Relaxed surfaces of MoB (Cmcm)

Miller indices refer to the conventional cell with roughly a = 3.1 Å, b = 8.5 Å, c = 3.1 Å. A slab's termination, or an adsorbate's site, needn't be the most stable one. Unless it was free, the lattice is the bulk crystal's, which may come from another functional.

A (111) slab with H added as an adsorbate (B16HMo16), relaxed in r2SCAN with the first 16 atoms held:
33
Lattice="3.2812 4.3871 0 -5.5292 4.3871 0 0 0 21.7857" pbc="T T F"
B -1.599 4.274 6.096
B 2.806 4.274 6.096
Mo -3.816 4.873 6.397
Mo 0.589 4.873 6.397
B -2.665 2.912 6.465
B 1.74 2.912 6.465
Mo -0.49 2.236 6.707
Mo -1.614 6.623 6.707
B -3.774 3.639 8.191
B 0.631 3.639 8.191
Mo -1.593 4.327 8.414
Mo 2.813 4.327 8.414
Mo -3.768 6.061 8.776
Mo 0.637 6.061 8.776
B -0.449 2.369 8.945
B -1.573 6.757 8.945
B -1.525 3.091 10.336
B -2.653 7.469 10.335
Mo -3.731 3.787 10.501
Mo 0.674 3.785 10.509
Mo -0.383 1.123 10.878
Mo -1.515 5.521 10.889
B -3.734 6.207 11.112
B 0.668 6.214 11.101
Mo -1.464 3.212 12.564
Mo -2.592 7.647 12.564
B -0.404 6.913 12.733
B 0.692 2.537 12.755
Mo -3.706 4.958 12.906
Mo 0.735 4.963 12.889
B -0.373 1.197 13.203
B -1.453 5.542 13.217
H -2.432 5.985 14.002

A (111) slab with H added as an adsorbate (B16HMo16), relaxed in r2SCAN with the first 16 atoms held:
33
Lattice="3.2812 4.3871 0 -5.5292 4.3871 0 0 0 21.7857" pbc="T T F"
B -1.599 4.274 6.096
B 2.806 4.274 6.096
Mo -3.816 4.873 6.397
Mo 0.589 4.873 6.397
B -2.665 2.912 6.465
B 1.74 2.912 6.465
Mo -0.49 2.236 6.707
Mo -1.614 6.623 6.707
B -3.774 3.639 8.191
B 0.631 3.639 8.191
Mo -1.593 4.327 8.414
Mo 2.813 4.327 8.414
Mo -3.768 6.061 8.776
Mo 0.637 6.061 8.776
B -0.449 2.369 8.945
B -1.573 6.757 8.945
B -1.528 3.078 10.335
B -2.644 7.457 10.326
Mo -3.73 3.784 10.5
Mo 0.666 3.772 10.501
Mo -0.393 1.114 10.901
Mo -1.494 5.504 10.87
B -3.732 6.189 11.115
B 0.672 6.207 11.1
Mo -2.597 7.582 12.542
Mo -1.49 3.229 12.563
B 0.706 2.547 12.655
B -0.423 6.914 12.772
Mo -3.682 4.957 12.929
Mo 0.725 4.975 12.891
B -1.491 5.557 13.199
B -0.339 1.198 13.272
H 0.417 0.636 14.211

A (111) slab with H added as an adsorbate (B16HMo16), relaxed in r2SCAN with the first 16 atoms held:
33
Lattice="3.2812 4.3871 0 -5.5292 4.3871 0 0 0 21.7857" pbc="T T F"
B -1.599 4.274 6.096
B 2.806 4.274 6.096
Mo -3.816 4.873 6.397
Mo 0.589 4.873 6.397
B -2.665 2.912 6.465
B 1.74 2.912 6.465
Mo -0.49 2.236 6.707
Mo -1.614 6.623 6.707
B -3.774 3.639 8.191
B 0.631 3.639 8.191
Mo -1.593 4.327 8.414
Mo 2.813 4.327 8.414
Mo -3.768 6.061 8.776
Mo 0.637 6.061 8.776
B -0.449 2.369 8.945
B -1.573 6.757 8.945
B -1.525 3.085 10.342
B -2.649 7.47 10.344
Mo -3.736 3.776 10.476
Mo 0.675 3.777 10.509
Mo -0.366 1.123 10.885
Mo -1.512 5.514 10.879
B -3.731 6.201 11.112
B 0.677 6.208 11.085
Mo -1.493 3.222 12.575
Mo -2.597 7.609 12.579
B 0.701 2.542 12.779
Mo 0.732 4.984 12.887
B -0.427 6.942 12.857
Mo -3.682 4.959 12.975
B -0.371 1.193 13.207
B -1.484 5.572 13.203
H -4.041 4.961 14.669

A (111) slab with H added as an adsorbate (B16HMo16), relaxed in HSE06+D4 with the first 16 atoms held:
33
Lattice="3.2812 4.3871 0 -5.5292 4.3871 0 0 0 21.7857" pbc="T T F"
B -1.599 4.274 6.096
B 2.806 4.274 6.096
Mo -3.816 4.873 6.397
Mo 0.589 4.873 6.397
B -2.665 2.912 6.465
B 1.74 2.912 6.465
Mo -0.49 2.236 6.707
Mo -1.614 6.623 6.707
B -3.774 3.639 8.191
B 0.631 3.639 8.191
Mo -1.593 4.327 8.414
Mo 2.813 4.327 8.414
Mo -3.768 6.061 8.776
Mo 0.637 6.061 8.776
B -0.449 2.369 8.945
B -1.573 6.757 8.945
B -1.527 3.099 10.306
B -2.656 7.476 10.311
Mo -3.733 3.793 10.476
Mo 0.672 3.791 10.478
Mo -0.392 1.122 10.827
Mo -1.522 5.519 10.835
B -3.742 6.199 11.064
B 0.661 6.204 11.053
Mo -1.474 3.202 12.502
Mo -2.598 7.637 12.504
B -0.408 6.907 12.65
B 0.68 2.535 12.679
Mo -3.725 4.954 12.829
Mo 0.723 4.961 12.815
B -0.388 1.186 13.117
B -1.463 5.53 13.127
H -2.456 6.017 13.893

A (111) slab with H added as an adsorbate (B16HMo16), relaxed in HSE06+D4 with the first 16 atoms held:
33
Lattice="3.2812 4.3871 0 -5.5292 4.3871 0 0 0 21.7857" pbc="T T F"
B -1.599 4.274 6.096
B 2.806 4.274 6.096
Mo -3.816 4.873 6.397
Mo 0.589 4.873 6.397
B -2.665 2.912 6.465
B 1.74 2.912 6.465
Mo -0.49 2.236 6.707
Mo -1.614 6.623 6.707
B -3.774 3.639 8.191
B 0.631 3.639 8.191
Mo -1.593 4.327 8.414
Mo 2.813 4.327 8.414
Mo -3.768 6.061 8.776
Mo 0.637 6.061 8.776
B -0.449 2.369 8.945
B -1.573 6.757 8.945
B -1.529 3.081 10.306
B -2.644 7.459 10.296
Mo -3.734 3.784 10.469
Mo 0.666 3.773 10.47
Mo -1.5 5.497 10.82
Mo -0.403 1.109 10.852
B -3.739 6.177 11.066
B 0.664 6.205 11.055
Mo -1.494 3.225 12.502
Mo -2.605 7.573 12.48
B 0.704 2.54 12.575
B -0.426 6.906 12.682
Mo 0.718 4.971 12.82
Mo -3.689 4.956 12.857
B -1.497 5.543 13.119
B -0.343 1.174 13.191
H 0.438 0.653 14.14
